Relaxed surfaces of ScInTe3 (Cmc21)

Miller indices refer to the conventional cell with roughly a = 4.3 Å, b = 22.8 Å, c = 7.1 Å. A slab's termination, or an adsorbate's site, needn't be the most stable one. Unless it was free, the lattice is the bulk crystal's, which may come from another functional.

A (010) slab with C added as an adsorbate (1 C, 4 In, 4 Sc and 12 Te atoms), relaxed in RPBE with the first 12 atoms held:
21
Lattice="4.2809 7.0651 0 -4.2809 7.0651 0 0 0 23.3262" pbc="T T F"
Te 0 5.225 6.078
Te 0 12.29 6.078
Te -2.14 9.239 7.068
Te 2.14 9.239 7.068
In -2.14 6.489 7.452
In 2.14 6.489 7.452
Sc 0 3.533 8.535
Sc 0 10.598 8.535
Te -2.14 5.091 9.967
Te 2.14 5.091 9.967
Te 0 1.559 10.859
Te 0 8.624 10.859
Sc -2.141 7.069 12.013
Sc 2.142 7.192 12.467
In 0.05 3.203 13.313
In -0.038 10.266 13.314
Te -0.228 5.973 13.984
Te 0.23 13.035 13.981
C -2.134 7.485 14.057
Te 2.146 8.974 14.715
Te -2.134 9.21 15.153

A (010) slab with C added as an adsorbate (1 C, 4 In, 4 Sc and 12 Te atoms), relaxed in RPBE with the first 12 atoms held:
21
Lattice="4.2809 7.0651 0 -4.2809 7.0651 0 0 0 23.3262" pbc="T T F"
Te 0 5.225 6.078
Te 0 12.29 6.078
Te -2.14 9.239 7.068
Te 2.14 9.239 7.068
In -2.14 6.489 7.452
In 2.14 6.489 7.452
Sc 0 3.533 8.535
Sc 0 10.598 8.535
Te -2.14 5.091 9.967
Te 2.14 5.091 9.967
Te 0 1.559 10.859
Te 0 8.624 10.859
Sc -2.218 7.108 12.205
Sc 2.216 7.11 12.207
Te 0.002 5.53 13.233
In 0.006 9.979 13.411
Te -0.001 12.741 13.767
In 0.003 2.549 13.887
C 0.003 6.912 14.902
Te -1.791 8.219 14.951
Te 1.798 8.219 14.958

A (010) slab with C added as an adsorbate (1 C, 4 In, 4 Sc and 12 Te atoms, net moment 1 μB), relaxed in RPBE with the first 12 atoms held:
21
Lattice="4.2809 7.0651 0 -4.2809 7.0651 0 0 0 23.3262" pbc="T T F"
Te 0 5.225 6.078
Te 0 12.29 6.078
Te -2.14 9.239 7.068
Te 2.14 9.239 7.068
In -2.14 6.489 7.452
In 2.14 6.489 7.452
Sc 0 3.533 8.535
Sc 0 10.598 8.535
Te -2.14 5.091 9.967
Te 2.14 5.091 9.967
Te 0 1.559 10.859
Te 0 8.624 10.859
Sc -2.145 7.121 12.261
Sc 2.139 7.114 12.255
In -0.176 3.852 12.677
Te -0.003 12.687 13.588
In -0.047 9.845 13.65
Te -0.007 6.348 14.096
C -0.065 2.696 14.552
Te -2.548 8.685 14.864
Te 2.432 8.654 14.878

A (010) slab with C added as an adsorbate (1 C, 4 In, 4 Sc and 12 Te atoms), relaxed in RPBE with the first 12 atoms held:
21
Lattice="4.2809 7.0651 0 -4.2809 7.0651 0 0 0 23.3262" pbc="T T F"
Te 0 5.225 6.078
Te 0 12.29 6.078
Te -2.14 9.239 7.068
Te 2.14 9.239 7.068
In -2.14 6.489 7.452
In 2.14 6.489 7.452
Sc 0 3.533 8.535
Sc 0 10.598 8.535
Te -2.14 5.091 9.967
Te 2.14 5.091 9.967
Te 0 1.559 10.859
Te 0 8.624 10.859
Sc 2.108 6.982 12.111
Sc -1.643 6.887 12.628
In -0.264 10.038 13.367
In -0.235 2.605 13.453
C 0.453 6.724 13.522
Te -0.004 12.759 13.632
Te -0.516 5.191 14.688
Te 1.529 8.231 14.771
Te -2.3 8.681 14.888

A (010) slab (4 In, 4 Sc and 12 Te atoms), relaxed in RPBE with the first 12 atoms held:
20
Lattice="4.2809 7.0651 0 -4.2809 7.0651 0 0 0 23.3262" pbc="T T F"
Te 0 5.225 6.078
Te 0 12.29 6.078
Te -2.14 9.239 7.068
Te 2.14 9.239 7.068
In -2.14 6.489 7.452
In 2.14 6.489 7.452
Sc 0 3.533 8.535
Sc 0 10.598 8.535
Te -2.14 5.091 9.967
Te 2.14 5.091 9.967
Te 0 1.559 10.859
Te 0 8.624 10.859
Sc -2.14 7.062 12.29
Sc 2.142 7.068 12.289
In 0.004 2.922 13.389
In 0.002 9.987 13.389
Te 0.001 5.673 13.697
Te 0.001 12.738 13.699
Te -2.138 8.744 14.778
Te 2.143 8.743 14.777

A (010) slab with N added as an adsorbate (4 In, 1 N, 4 Sc and 12 Te atoms, net moment 0.5 μB), relaxed in RPBE with the first 12 atoms held:
21
Lattice="4.2809 7.0651 0 -4.2809 7.0651 0 0 0 23.3262" pbc="T T F"
Te 0 5.225 6.078
Te 0 12.29 6.078
Te -2.14 9.239 7.068
Te 2.14 9.239 7.068
In -2.14 6.489 7.452
In 2.14 6.489 7.452
Sc 0 3.533 8.535
Sc 0 10.598 8.535
Te -2.14 5.091 9.967
Te 2.14 5.091 9.967
Te 0 1.559 10.859
Te 0 8.624 10.859
Sc 2.114 7.263 12.306
Sc -2.435 6.721 12.487
N 0.832 12.153 13.024
In 0.146 10.141 13.264
In 0.044 3.024 13.383
Te 0.08 5.763 13.795
Te -0.389 13.27 14.332
Te -2.025 8.886 14.666
Te 2.156 8.978 14.886

A (010) slab with N added as an adsorbate (4 In, 1 N, 4 Sc and 12 Te atoms, net moment 0.8 μB), relaxed in RPBE with the first 12 atoms held:
21
Lattice="4.2809 7.0651 0 -4.2809 7.0651 0 0 0 23.3262" pbc="T T F"
Te 0 5.225 6.078
Te 0 12.29 6.078
Te -2.14 9.239 7.068
Te 2.14 9.239 7.068
In -2.14 6.489 7.452
In 2.14 6.489 7.452
Sc 0 3.533 8.535
Sc 0 10.598 8.535
Te -2.14 5.091 9.967
Te 2.14 5.091 9.967
Te 0 1.559 10.859
Te 0 8.624 10.859
Sc -2.141 7.173 12.355
Sc 2.141 7.348 12.632
In -0.107 3.103 13.257
In 0.113 10.167 13.259
N 2.144 9.202 13.679
Te -0.063 5.8 13.924
Te 0.062 12.865 13.927
Te -2.14 8.993 14.719
Te 2.154 8.212 15.521

A (010) slab with N added as an adsorbate (4 In, 1 N, 4 Sc and 12 Te atoms), relaxed in RPBE with the first 12 atoms held:
21
Lattice="4.2809 7.0651 0 -4.2809 7.0651 0 0 0 23.3262" pbc="T T F"
Te 0 5.225 6.078
Te 0 12.29 6.078
Te -2.14 9.239 7.068
Te 2.14 9.239 7.068
In -2.14 6.489 7.452
In 2.14 6.489 7.452
Sc 0 3.533 8.535
Sc 0 10.598 8.535
Te -2.14 5.091 9.967
Te 2.14 5.091 9.967
Te 0 1.559 10.859
Te 0 8.624 10.859
Sc -2.106 7.004 12.256
Sc 2.11 7.15 12.308
In -0.091 3.053 13.297
In -0.092 10.069 13.351
Te 0.089 5.75 13.801
N -2.973 7.098 13.995
Te -0.333 12.804 14.147
Te 2.083 8.863 14.75
Te -2.326 8.874 14.89

A (010) slab with N added as an adsorbate (4 In, 1 N, 4 Sc and 12 Te atoms), relaxed in RPBE with the first 12 atoms held:
21
Lattice="4.2809 7.0651 0 -4.2809 7.0651 0 0 0 23.3262" pbc="T T F"
Te 0 5.225 6.078
Te 0 12.29 6.078
Te -2.14 9.239 7.068
Te 2.14 9.239 7.068
In -2.14 6.489 7.452
In 2.14 6.489 7.452
Sc 0 3.533 8.535
Sc 0 10.598 8.535
Te -2.14 5.091 9.967
Te 2.14 5.091 9.967
Te 0 1.559 10.859
Te 0 8.624 10.859
Sc -2.121 7.151 12.211
Sc 2.114 6.957 12.31
N 2.41 5.181 13.131
In 0.226 3.006 13.356
In 0.223 9.747 13.514
Te -0.212 5.698 13.918
Te 0.01 12.514 13.971
Te -2.061 8.645 14.803
Te 2.441 8.623 14.817

A (010) slab with O added as an adsorbate (4 In, 1 O, 4 Sc and 12 Te atoms), relaxed in RPBE with the first 12 atoms held:
21
Lattice="4.2809 7.0651 0 -4.2809 7.0651 0 0 0 23.3262" pbc="T T F"
Te 0 5.225 6.078
Te 0 12.29 6.078
Te -2.14 9.239 7.068
Te 2.14 9.239 7.068
In -2.14 6.489 7.452
In 2.14 6.489 7.452
Sc 0 3.533 8.535
Sc 0 10.598 8.535
Te -2.14 5.091 9.967
Te 2.14 5.091 9.967
Te 0 1.559 10.859
Te 0 8.624 10.859
Sc -2.276 7.029 12.305
Sc 2.456 6.846 12.424
O 0.131 13.419 12.848
In 0.052 2.888 13.424
In 0.064 9.658 13.442
Te -0.034 5.644 13.619
Te -0.327 12.233 14.477
Te -2.168 8.588 14.868
Te 2.274 8.591 14.852

A (010) slab with O added as an adsorbate (4 In, 1 O, 4 Sc and 12 Te atoms), relaxed in RPBE with the first 12 atoms held:
21
Lattice="4.2809 7.0651 0 -4.2809 7.0651 0 0 0 23.3262" pbc="T T F"
Te 0 5.225 6.078
Te 0 12.29 6.078
Te -2.14 9.239 7.068
Te 2.14 9.239 7.068
In -2.14 6.489 7.452
In 2.14 6.489 7.452
Sc 0 3.533 8.535
Sc 0 10.598 8.535
Te -2.14 5.091 9.967
Te 2.14 5.091 9.967
Te 0 1.559 10.859
Te 0 8.624 10.859
Sc 2.068 7.108 12.086
Sc -2.628 6.581 12.626
O 0.762 12.038 13.095
In 0.22 3.108 13.3
In 0.221 10.019 13.295
Te -0.031 5.837 13.709
Te 3.604 6.652 14.492
Te -1.945 8.965 14.73
Te 2.412 9.161 15.071

A (010) slab with O added as an adsorbate (4 In, 1 O, 4 Sc and 12 Te atoms), relaxed in RPBE with the first 12 atoms held:
21
Lattice="4.2809 7.0651 0 -4.2809 7.0651 0 0 0 23.3262" pbc="T T F"
Te 0 5.225 6.078
Te 0 12.29 6.078
Te -2.14 9.239 7.068
Te 2.14 9.239 7.068
In -2.14 6.489 7.452
In 2.14 6.489 7.452
Sc 0 3.533 8.535
Sc 0 10.598 8.535
Te -2.14 5.091 9.967
Te 2.14 5.091 9.967
Te 0 1.559 10.859
Te 0 8.624 10.859
Sc 2.199 7.191 12.186
Sc -2.293 6.832 12.438
O -1.27 5.51 13.226
In 0.037 9.984 13.381
In 0.307 2.775 13.452
Te 0.638 5.515 13.964
Te -0.361 12.684 13.996
Te 2.269 8.905 14.759
Te -1.921 8.512 14.868

A (010) slab with CO added as an adsorbate (1 C, 4 In, 1 O, 4 Sc and 12 Te atoms), relaxed in RPBE with the first 12 atoms held:
22
Lattice="4.2809 7.0651 0 -4.2809 7.0651 0 0 0 23.3262" pbc="T T F"
Te 0 5.225 6.078
Te 0 12.29 6.078
Te -2.14 9.239 7.068
Te 2.14 9.239 7.068
In -2.14 6.489 7.452
In 2.14 6.489 7.452
Sc 0 3.533 8.535
Sc 0 10.598 8.535
Te -2.14 5.091 9.967
Te 2.14 5.091 9.967
Te 0 1.559 10.859
Te 0 8.624 10.859
Sc -2.14 7.064 12.288
Sc 2.141 7.064 12.289
In 0 2.923 13.389
In 0.003 9.989 13.39
Te 0 5.675 13.699
Te 0.001 12.74 13.699
Te -2.139 8.745 14.775
Te 2.142 8.743 14.779
O -2.658 7.612 19.244
C -3.793 7.665 19.151

A (010) slab with H added as an adsorbate (1 H, 4 In, 4 Sc and 12 Te atoms, net moment 0.2 μB), relaxed in RPBE with the first 12 atoms held:
21
Lattice="4.2809 7.0651 0 -4.2809 7.0651 0 0 0 23.3262" pbc="T T F"
Te 0 5.225 6.078
Te 0 12.29 6.078
Te -2.14 9.239 7.068
Te 2.14 9.239 7.068
In -2.14 6.489 7.452
In 2.14 6.489 7.452
Sc 0 3.533 8.535
Sc 0 10.598 8.535
Te -2.14 5.091 9.967
Te 2.14 5.091 9.967
Te 0 1.559 10.859
Te 0 8.624 10.859
Sc -2.238 7.096 12.213
Sc 2.237 7.095 12.21
In 0.001 10.023 13.349
Te 0 5.516 13.392
In -0.001 2.642 13.565
Te -0.001 12.773 13.768
Te -2.02 8.589 14.787
Te 2.019 8.588 14.787
H 0.009 5.674 15.059

A (010) slab with H added as an adsorbate (1 H, 4 In, 4 Sc and 12 Te atoms), relaxed in RPBE with the first 12 atoms held:
21
Lattice="4.2809 7.0651 0 -4.2809 7.0651 0 0 0 23.3262" pbc="T T F"
Te 0 5.225 6.078
Te 0 12.29 6.078
Te -2.14 9.239 7.068
Te 2.14 9.239 7.068
In -2.14 6.489 7.452
In 2.14 6.489 7.452
Sc 0 3.533 8.535
Sc 0 10.598 8.535
Te -2.14 5.091 9.967
Te 2.14 5.091 9.967
Te 0 1.559 10.859
Te 0 8.624 10.859
Sc -2.143 7.109 12.24
Sc 2.14 7.051 12.298
In -0.031 2.879 13.41
H 2.146 5.501 13.432
In 0.022 9.934 13.413
Te -0.13 5.626 13.767
Te 0.128 12.688 13.766
Te 2.139 8.658 14.814
Te -2.148 8.755 14.796

A (010) slab with H added as an adsorbate (1 H, 4 In, 4 Sc and 12 Te atoms), relaxed in RPBE with the first 12 atoms held:
21
Lattice="4.2809 7.0651 0 -4.2809 7.0651 0 0 0 23.3262" pbc="T T F"
Te 0 5.225 6.078
Te 0 12.29 6.078
Te -2.14 9.239 7.068
Te 2.14 9.239 7.068
In -2.14 6.489 7.452
In 2.14 6.489 7.452
Sc 0 3.533 8.535
Sc 0 10.598 8.535
Te -2.14 5.091 9.967
Te 2.14 5.091 9.967
Te 0 1.559 10.859
Te 0 8.624 10.859
Sc -2.14 6.975 12.041
Sc 2.14 7.046 12.273
In -0.087 3.055 13.353
In 0.089 10.122 13.352
Te -0.067 5.858 13.772
Te 0.066 12.926 13.773
Te 2.141 8.756 14.753
Te -2.14 9.17 15.143
H 2.142 3.7 15.68

A (132) slab (10 In, 10 Sc and 30 Te atoms), relaxed in r2SCAN+rVV10 with the first 18 atoms held:
50
Lattice="11.1004 0 0 4.9528 11.6548 0 0 0 27.8506" pbc="T T F"
In 15.092 10.807 11.89
Te 10.886 7.934 12.553
Te 7.707 0.253 12.746
Te 9.624 3.924 13.01
Sc 12.152 5.336 13.219
Sc 8.253 9.187 13.206
Te 3.684 6.71 13.549
Te 2.157 2.632 13.636
In 4.589 4.023 13.714
Te 5.725 10.389 13.976
In 11.79 9.852 14.442
Te 7.584 6.979 15.105
Te 9.358 10.952 15.297
Te 6.322 2.968 15.562
Sc 8.85 4.38 15.771
Sc 4.951 8.231 15.758
Te 11.483 5.754 16.101
Te 9.955 1.676 16.188
Te 6.357 9.899 7.326
Te 5.07 6.062 7.884
Te 7.467 0.341 8.448
Sc 7.439 7.307 8.4
Te 10.168 8.639 8.352
Te 8.794 4.663 8.473
Sc 14.891 10.925 8.458
In 10.951 6.226 9.268
In 7.169 11.208 9.561
Te 14.173 8.787 10.115
Te 11.134 1.191 10.176
Te 12.936 4.788 10.411
Sc 11.599 10.209 10.465
Sc 4.407 6.171 10.577
Te 5.431 3.483 11.08
In 7.848 4.846 11.134
Te 6.924 7.589 11.16
Te 9.098 11.412 11.424
In 1.375 3.046 16.349
Te 13.562 9.59 16.519
In 8.657 8.826 17.046
Te 4.176 6.064 17.566
Te 6.181 10.029 17.861
Sc 5.462 3.445 18.188
Sc 12.66 7.479 18.182
Te 2.906 2.276 18.448
In 8.581 2.16 18.537
Te 8.085 4.872 18.584
Te 10.192 8.228 19.2
Te 6.343 0.973 19.344
In 4.803 8.17 19.325
Te 13.649 8.432 20.698

A (152) slab (10 In, 10 Sc and 30 Te atoms), relaxed in r2SCAN+rVV10 with the first 20 atoms held:
50
Lattice="11.1004 0 0 -2.8458 12.8658 0 0 0 27.7817" pbc="T T F"
Te -2.074 12.233 11.991
Te 9.624 4.645 12.073
In 3.992 11.614 12.34
Te 2.157 3.255 12.431
Te -0.215 8.667 12.421
Sc 1.051 5.988 12.558
In 4.589 4.604 12.783
Te 3.684 7.269 13.154
Sc 8.253 9.765 13.309
Te 1.559 12.523 13.397
Te 5.725 10.791 14.302
Te 6.322 3.203 14.384
Te 9.955 1.812 14.742
Te 7.584 7.224 14.732
In 0.69 10.172 14.652
Sc 8.85 4.546 14.869
In 1.287 3.161 15.094
Te 0.383 5.826 15.466
Sc 4.951 8.323 15.621
Te -1.743 11.081 15.709
Te 5.045 7.746 7.478
Te 6.319 11.61 7.669
Te 8.762 6.269 7.786
Sc 7.412 8.868 8.238
Te -0.953 10.169 8.457
In -0.159 7.624 8.859
Sc 3.758 12.4 8.993
Te 4.128 0.574 9.193
Te 1.806 5.966 9.695
Te 5.421 4.561 10.1
Sc 4.375 7.305 10.129
In 7.123 12.474 10.109
Te 3.058 9.978 10.206
In 7.823 5.926 10.436
Sc 0.481 11.304 10.842
Te 7.804 1.096 11.047
Te 6.892 8.592 10.999
Te 2.472 9.506 16.631
Te 2.864 1.998 16.994
Sc 5.431 3.141 17.043
Te 4.193 5.846 16.963
In 8.661 8.635 16.987
In 8.591 1.859 17.154
Te 6.368 0.513 17.723
Te 8.07 4.495 17.719
Sc 1.581 7.105 17.847
Te 6.191 9.668 18.028
Te -0.888 7.657 18.983
In 4.811 7.568 19.107
Te 2.571 7.461 20.518
